Relaxed structures: R-3m Sb2Te3(0001) on R-3m GeSb2Te4(0001)

1 cell of Sb2Te3(0001) on 1 of GeSb2Te4(0001), with [11-20] along [1-210]; the film is strained by −0.5% and −0.5% in the plane and +0.5% along its normal. The learned potential PET-MAD placed the film on the substrate, for up to three pairs of terminations. DFT then relaxed up to 6 Å on each side of the interface, with the rest of the substrate held and the rest of the film rigid, and the same atoms of each slab alone.

The strained slab of R-3m Sb2Te3(0001) alone (6 Sb and 9 Te atoms), relaxed in r2SCAN+rVV10:
15
Lattice="4.2598 0 0 -2.1299 3.6891 0 0 0 43.2" pbc="T T F"
Te 2.132 3.681 7.492
Sb 0.005 2.454 9.196
Te 2.133 1.222 11.18
Sb 2.132 3.679 13.156
Te 0.002 2.449 14.866
Te 2.132 1.22 17.909
Sb 2.132 3.679 19.618
Te 0.002 2.449 21.602
Sb 2.132 1.22 23.585
Te 2.132 3.679 25.294
Te 0.002 2.449 28.337
Sb 2.132 1.22 30.047
Te 2.134 3.681 32.025
Sb 0.006 2.453 34.007
Te 2.136 1.22 35.708
